Relaxed crystal structures

MoTeO6 (Pc), relaxed in r2SCAN+U:
{"group": "Pc", "cell": {"a": 7.202, "b": 5.062, "c": 5.311, "beta": 93.62}, "sites": [["Te", "2a", 0, 0.2493, 0], ["Mo", "2a", 0.5002, 0.2616, 0.0686], ["O", "2a", 0.0632, 0.4414, 0.3087], ["O", "2a", 0.9357, 0.0585, 0.6927], ["O", "2a", 0.7476, 0.359, -0.0031], ["O", "2a", 0.2524, 0.1348, 0.0048], ["O", "2a", 0.4448, 0.5622, 0.2018], ["O", "2a", 0.5541, 0.9324, 0.8312]]}

MoTeO6 (P21/c), relaxed in r2SCAN+U:
{"group": "P2_1/n", "cell": {"a": 7.266, "b": 7.412, "c": 7.263, "beta": 92.2}, "sites": [["Mo", "4e", 0.2546, 0.0351, 0.2556], ["Te", "4e", 0.2505, 0, 0.7483], ["O", "4e", -0.0019, 0.054, 0.2009], ["O", "4e", 0, 0.4468, 0.201], ["O", "4e", 0.2963, 0.2549, 0.3148], ["O", "4e", 0.1804, 0.2502, 0.7024], ["O", "4e", 0.2982, 0.0544, 0.0026], ["O", "4e", 0.3004, 0.448, 0.0056]]}

MoTeO6 (P2/c), relaxed in r2SCAN+U:
{"group": "P2/c", "cell": {"a": 14.383, "b": 5.066, "c": 5.307, "beta": 93.68}, "sites": [["Te", "4g", 0.1254, 0.2489, 0.2519], ["Mo", "4g", 0.376, 0.2616, 0.3237], ["O", "2e", 0, 0.3776, 0.25], ["O", "4g", 0.1575, 0.4421, 0.5603], ["O", "4g", 0.0937, 0.0596, 0.9427], ["O", "4g", 0.2519, 0.1357, 0.2575], ["O", "4g", 0.3493, 0.5637, 0.4556], ["O", "4g", 0.403, 0.9301, 0.0886], ["O", "2f", 0.5, 0.3432, 0.25]]}

MoTeO6 (P321), relaxed in r2SCAN+U:
{"group": "P321", "cell": {"a": 7.273, "c": 7.326}, "sites": [["Te", "3e", 0.4993, 0, 0], ["Mo", "3f", 0.5448, 0, 0.5], ["O", "6g", 0.409, 0.2047, 0.0467], ["O", "6g", 0.4163, 0.2025, 0.4612], ["O", "6g", 0.465, 0.9305, 0.2517]]}
